Relaxed point defects in Zn3SeTe2 (P3m1)

Each is one defect in a periodic cell, named by the atoms that it adds and removes. Nearby atoms may have rearranged, and its site needn't be the most stable one. Unless it was free, the lattice is the bulk crystal's, which may come from another functional.

One Se vacancy (Se8Te18Zn27, charge +2), relaxed in r2SCAN+rVV10:
53
Lattice="6.3049 -3.6401 -10.2739 0 7.2802 -10.2739 6.3049 3.6401 10.2739" pbc="T T T"
Zn 6.307 1.171 -13.873
Zn 4.169 4.876 -13.872
Zn 8.446 4.878 -13.872
Te 6.307 1.236 -11.254
Te 4.219 4.846 -11.253
Te 8.384 4.84 -11.255
Zn 4.237 0.043 -10.309
Zn 8.392 0.065 -10.3
Zn 2.163 3.631 -10.308
Zn 6.303 3.641 -10.28
Zn 10.447 3.632 -10.301
Zn 4.255 7.235 -10.304
Zn 8.386 7.23 -10.308
Se 4.152 0.04 -7.858
Se 8.458 0.044 -7.853
Se 2.109 3.576 -7.858
Se 10.494 3.576 -7.855
Se 4.263 7.306 -7.855
Se 8.347 7.302 -7.858
Se 6.304 3.64 -7.84
Zn 4.21 2.429 -7.134
Zn 8.401 2.431 -7.126
Zn 6.307 6.06 -7.133
Zn 6.306 -0.522 -6.938
Zn 2.704 5.72 -6.938
Zn 9.911 5.721 -6.937
Te 6.301 -1.222 -4.487
Te 4.223 2.437 -4.506
Te 8.389 2.437 -4.501
Te 6.305 6.047 -4.506
Te 2.09 6.076 -4.485
Te 10.514 6.075 -4.485
Zn 2.145 1.235 -3.566
Zn 10.475 1.234 -3.567
Zn 6.31 8.449 -3.566
Zn 6.309 1.219 -3.541
Zn 4.21 4.851 -3.544
Zn 8.404 4.851 -3.542
Te 6.317 1.223 -0.935
Te 10.454 1.243 -0.928
Te 2.182 1.262 -0.922
Te 4.218 4.85 -0.938
Te 8.409 4.846 -0.936
Te 6.3 8.414 -0.924
Zn 6.319 3.64 -0.004
Se 6.306 3.64 2.437
Zn 4.244 2.449 3.203
Zn 8.374 2.446 3.203
Zn 6.306 6.024 3.203
Te 4.228 2.441 5.803
Te 8.383 2.44 5.802
Te 6.305 6.038 5.803
Zn 6.326 3.638 9.622

One Se vacancy (Se8Te18Zn27, charge -2), loosely relaxed in r2SCAN+rVV10:
53
Lattice="6.3049 -3.6401 -10.2739 0 7.2802 -10.2739 6.3049 3.6401 10.2739" pbc="T T T"
Zn 5.812 3.815 -19.111
Zn 6.22 1.212 -13.856
Zn 4.271 4.826 -13.932
Zn 8.374 4.941 -13.846
Te 4.226 4.851 -11.277
Te 6.298 1.205 -11.221
Te 8.421 4.878 -11.212
Zn 6.327 3.638 -10.281
Se 8.492 0.055 -7.876
Se 10.472 3.543 -7.875
Se 2.092 3.615 -7.885
Se 4.219 7.318 -7.895
Se 4.185 0.011 -7.841
Se 6.291 3.645 -7.818
Se 8.335 7.305 -7.841
Zn 6.565 -1.557 -7.544
Zn 10.687 6.046 -7.526
Zn 4.189 2.364 -7.162
Zn 6.312 6.103 -7.155
Zn 8.432 2.399 -7.142
Zn 2.511 5.845 -7.017
Te 6.324 -1.225 -4.7
Te 10.518 6.068 -4.692
Te 4.171 2.413 -4.506
Te 8.426 2.42 -4.484
Te 2.073 6.091 -4.487
Te 6.302 6.118 -4.497
Zn 6.305 1.161 -3.648
Zn 4.23 4.844 -3.601
Zn 8.45 4.889 -3.641
Zn 2.119 1.185 -3.435
Zn 10.528 1.217 -3.447
Zn 6.352 8.521 -3.422
Te 6.257 1.21 -1.008
Te 4.191 4.865 -0.994
Te 8.392 4.899 -1.002
Te 1.887 1.115 -0.846
Te 10.577 1.185 -0.806
Te 6.298 8.734 -0.817
Zn 4.102 0.04 -0.118
Zn 2.14 3.562 -0.06
Zn 6.305 3.642 -0.086
Zn 4.296 7.296 -0.055
Zn 8.346 7.352 -0.108
Zn 8.385 0.065 -0.01
Zn 10.457 3.642 -0.002
Se 6.316 3.648 2.384
Zn 8.414 2.448 3.097
Zn 4.222 2.498 3.147
Zn 6.241 6.047 3.144
Te 4.237 2.44 5.8
Te 8.417 2.429 5.768
Te 6.317 6.046 5.792

One Te vacancy (Se9Te17Zn27, charge +2), relaxed in r2SCAN+rVV10:
53
Lattice="6.3049 -3.6401 -10.2739 0 7.2802 -10.2739 6.3049 3.6401 10.2739" pbc="T T T"
Se 6.323 3.65 -18.084
Zn 8.423 4.847 -14.457
Zn 6.259 1.211 -13.87
Zn 4.19 4.813 -13.881
Te 4.207 4.896 -11.254
Te 6.341 1.195 -11.246
Zn 8.403 -0.035 -10.228
Zn 4.176 7.29 -10.226
Zn 5.88 3.397 -10.087
Se 4.19 0.007 -7.854
Se 2.097 3.624 -7.858
Se 8.403 -0.024 -7.811
Se 6.313 3.645 -7.782
Se 10.495 3.646 -7.794
Se 4.181 7.292 -7.809
Se 8.403 7.269 -7.785
Zn 6.272 -1.197 -7.151
Zn 2.103 6.025 -7.152
Zn 4.176 2.41 -7.103
Zn 8.412 2.373 -7.146
Zn 6.261 6.092 -7.146
Zn 10.554 6.089 -7.146
Te 6.257 -1.191 -4.507
Te 4.192 2.414 -4.486
Te 8.408 2.447 -4.519
Te 2.093 5.993 -4.507
Te 6.31 6.064 -4.517
Te 10.483 6.051 -4.52
Zn 6.332 1.243 -3.611
Zn 10.494 1.255 -3.594
Zn 4.242 4.845 -3.603
Zn 8.397 4.854 -3.563
Zn 6.335 8.464 -3.596
Zn 2.102 1.213 -3.55
Te 6.261 1.181 -0.981
Te 10.543 1.188 -0.973
Te 4.157 4.825 -0.976
Te 8.402 4.852 -0.955
Te 6.301 8.543 -0.973
Te 2.1 1.209 -0.937
Zn 0.027 0.016 0.047
Zn 6.302 3.63 -0.03
Zn 10.509 3.639 -0.022
Zn 8.409 7.283 -0.028
Zn 8.403 0.491 0.182
Zn 4.629 7.03 0.173
Se 6.317 3.647 2.415
Zn 4.24 2.448 3.122
Zn 8.409 2.456 3.171
Zn 6.329 6.052 3.165
Te 8.412 2.439 5.789
Te 4.267 2.469 5.769
Te 6.313 6.064 5.784

One Te vacancy (Se9Te17Zn27, charge -2), relaxed in r2SCAN+rVV10:
53
Lattice="6.3049 -3.6401 -10.2739 0 7.2802 -10.2739 6.3049 3.6401 10.2739" pbc="T T T"
Se 6.297 3.51 -18.137
Zn 4.94 5.189 -14.893
Zn 6.379 1.267 -13.883
Zn 7.725 5.834 -13.884
Te 4.272 4.89 -11.434
Te 8.37 4.874 -11.293
Te 6.302 1.219 -11.209
Zn 10.472 3.645 -10.337
Zn 2.242 3.715 -10.319
Zn 6.267 3.697 -10.281
Zn 4.226 7.195 -10.267
Zn 8.38 7.245 -10.226
Zn 8.335 -0.043 -10.149
Se 10.472 3.569 -7.864
Se 4.149 -0.018 -7.839
Se 2.136 3.618 -7.836
Se 6.297 3.622 -7.82
Se 4.19 7.254 -7.815
Se 8.417 7.263 -7.783
Se 8.248 -0.109 -7.687
Zn 8.384 2.34 -7.087
Zn 4.207 2.382 -7.069
Zn 10.522 5.965 -7.093
Zn 6.306 6.058 -7.116
Zn 2.101 6.013 -7.029
Zn 5.998 -1.487 -6.735
Te 8.435 2.439 -4.451
Te 6.294 6.037 -4.471
Te 10.559 6.157 -4.483
Te 4.394 2.267 -4.432
Te 2.098 6.305 -4.426
Zn 2.188 1.177 -3.579
Zn 10.58 1.199 -3.617
Zn 4.136 4.808 -3.601
Zn 8.471 4.893 -3.562
Zn 6.325 8.504 -3.591
Zn 6.582 0.718 -3.528
Te 2.111 1.199 -0.921
Te 6.301 1.237 -0.891
Te 10.492 1.192 -0.95
Te 4.131 4.815 -0.924
Te 8.4 4.88 -0.922
Te 6.326 8.465 -0.949
Zn 10.511 3.623 -0.013
Zn 6.286 3.665 0.007
Zn 6.302 10.899 -0.025
Se 6.241 3.629 2.468
Zn 6.311 6.06 3.139
Zn 4.126 2.42 3.202
Zn 8.358 2.451 3.192
Te 4.09 2.383 5.825
Te 8.535 2.371 5.807
Te 6.39 6.084 5.784

One interstitial Se atom (Se10Te18Zn27, charge -2), relaxed in r2SCAN+rVV10:
55
Lattice="6.3049 -3.6401 -10.2739 0 7.2802 -10.2739 6.3049 3.6401 10.2739" pbc="T T T"
Se 5.961 3.452 -18.247
Se 8.411 4.847 -16.907
Zn 8.414 4.852 -14.268
Zn 6.24 1.203 -13.794
Zn 4.164 4.801 -13.798
Te 8.411 4.854 -11.32
Te 6.25 1.215 -11.206
Te 4.189 4.784 -11.212
Zn 8.412 0.08 -10.324
Zn 6.363 3.659 -10.286
Zn 10.464 3.666 -10.278
Zn 4.305 7.223 -10.341
Zn 8.422 7.227 -10.287
Zn 12.548 7.237 -10.329
Zn 4.199 0.002 -10.197
Zn 2.11 3.626 -10.195
Se 8.392 0.381 -7.966
Se 4.536 7.084 -7.976
Se 4.203 0 -7.772
Se 6.272 3.627 -7.842
Se 10.535 3.62 -7.836
Se 2.103 3.658 -7.771
Se 8.403 7.315 -7.843
Zn 8.396 2.594 -7.197
Zn 6.452 5.983 -7.195
Zn 10.356 5.984 -7.192
Zn 6.379 -1.261 -7.117
Zn 4.188 2.419 -7.099
Zn 2.111 6.148 -7.106
Te 4.199 2.423 -4.459
Te 8.402 2.458 -4.531
Te 6.326 6.053 -4.521
Te 10.479 6.051 -4.528
Te 6.166 -1.134 -4.372
Te 2.104 5.9 -4.358
Zn 2.109 1.21 -3.461
Zn 6.328 1.275 -3.526
Zn 10.485 1.277 -3.523
Zn 4.273 4.835 -3.51
Zn 8.406 4.853 -3.528
Zn 6.358 8.443 -3.509
Te 6.357 1.261 -0.938
Te 10.482 1.258 -0.936
Te 8.405 4.848 -0.898
Te 4.262 4.864 -0.921
Te 6.327 8.434 -0.921
Te 2.114 1.209 -0.838
Zn 6.316 3.64 0.083
Se 6.282 3.624 2.506
Zn 4.137 2.369 3.174
Zn 8.405 2.445 3.176
Zn 6.326 6.053 3.177
Te 8.409 2.431 5.816
Te 6.312 6.062 5.817
Te 4.349 2.506 5.918

One interstitial Te atom (Se9Te19Zn27, charge -2), loosely relaxed in r2SCAN+rVV10:
55
Lattice="6.3049 -3.6401 -10.2739 0 7.2802 -10.2739 6.3049 3.6401 10.2739" pbc="T T T"
Te 7.765 4.374 -17.916
Zn 6.381 1.213 -13.793
Zn 4.244 4.905 -13.786
Zn 8.434 4.889 -13.797
Te 6.372 1.252 -11.184
Te 4.27 4.884 -11.19
Te 8.509 4.954 -11.15
Zn 4.263 -0.029 -10.33
Zn 2.173 3.685 -10.268
Zn 6.405 3.698 -10.282
Zn 8.479 0.077 -10.157
Zn 8.912 7.322 -9.985
Se 11.06 7.492 -8.594
Se 4.024 0.029 -7.86
Se 8.383 0.329 -7.789
Se 2.181 3.555 -7.827
Se 6.321 3.564 -7.847
Se 10.631 3.686 -7.801
Se 4.524 7.033 -7.815
Se 8.116 7.255 -7.578
Zn 8.516 2.597 -7.207
Zn 5.801 -1.44 -7.088
Zn 4.249 2.366 -7.109
Zn 2.5 5.813 -6.971
Zn 6.337 5.817 -6.951
Zn 10.255 5.995 -6.978
Te 8.392 2.524 -4.573
Te 4.31 2.441 -4.466
Te 6.31 -1.158 -4.45
Te 10.57 6.09 -4.406
Te 2.226 6.037 -4.346
Te 6.339 6.034 -4.347
Zn 10.541 1.301 -3.904
Zn 2.202 1.269 -3.532
Zn 8.476 4.858 -3.457
Zn 6.348 8.508 -3.546
Zn 6.405 1.239 -3.445
Zn 4.281 4.809 -3.387
Te 10.599 1.364 -1.353
Te 2.269 1.303 -0.947
Te 8.439 4.88 -0.859
Te 6.387 8.569 -0.918
Te 6.55 1.185 -0.836
Te 4.308 4.867 -0.817
Zn 0.082 0.145 -0.091
Zn 4.388 0.03 0.042
Zn 4.295 7.333 0.024
Zn 6.378 3.586 0.118
Se 6.169 3.589 2.529
Zn 6.373 5.98 3.105
Zn 3.632 2.12 3.215
Zn 8.225 2.426 3.192
Te 6.432 6.119 5.709
Te 4.225 2.416 5.753
Te 8.44 2.47 5.827

One interstitial Zn atom (Se9Te18Zn28, charge +2), relaxed in r2SCAN+rVV10:
55
Lattice="6.3049 -3.6401 -10.2739 0 7.2802 -10.2739 6.3049 3.6401 10.2739" pbc="T T T"
Se 6.302 3.638 -18.087
Zn 6.274 3.649 -15.575
Zn 6.309 1.13 -13.807
Zn 4.161 4.878 -13.819
Zn 8.483 4.893 -13.804
Te 6.306 1.217 -11.215
Te 4.211 4.847 -11.222
Te 8.403 4.849 -11.214
Zn 4.22 0.002 -10.286
Zn 2.116 3.648 -10.289
Zn 6.31 3.638 -10.285
Zn 4.205 7.263 -10.289
Zn 8.414 7.267 -10.287
Se 4.187 0.012 -7.844
Se 8.429 0.012 -7.845
Se 2.109 3.615 -7.845
Se 6.302 3.639 -7.846
Se 10.505 3.611 -7.846
Se 4.228 7.288 -7.846
Se 8.385 7.287 -7.843
Zn 6.311 -1.098 -7.211
Zn 4.224 2.431 -7.161
Zn 8.389 2.434 -7.177
Zn 2.211 6.005 -7.212
Zn 6.309 6.045 -7.165
Zn 10.403 5.999 -7.212
Te 6.319 -1.119 -4.494
Te 4.17 2.412 -4.517
Te 8.434 2.409 -4.529
Te 2.157 6.037 -4.5
Te 10.422 6.001 -4.493
Te 6.297 6.1 -4.52
Zn 2.088 1.198 -3.54
Zn 10.529 1.203 -3.543
Zn 6.306 1.418 -3.478
Zn 4.37 4.756 -3.479
Zn 8.226 4.75 -3.477
Zn 6.312 8.513 -3.542
Te 2.113 1.218 -0.929
Te 6.305 1.215 -0.912
Te 10.496 1.22 -0.933
Te 4.206 4.85 -0.913
Te 8.404 4.85 -0.911
Te 6.305 8.48 -0.932
Zn 2.096 3.641 -0.014
Zn 6.31 3.637 0.026
Zn 4.201 7.285 -0.014
Se 6.309 3.638 2.455
Zn 4.221 2.431 3.131
Zn 8.403 2.43 3.136
Zn 6.313 6.053 3.131
Te 4.226 2.439 5.76
Te 8.4 2.43 5.764
Te 6.305 6.042 5.76
Zn 6.306 3.639 10.14
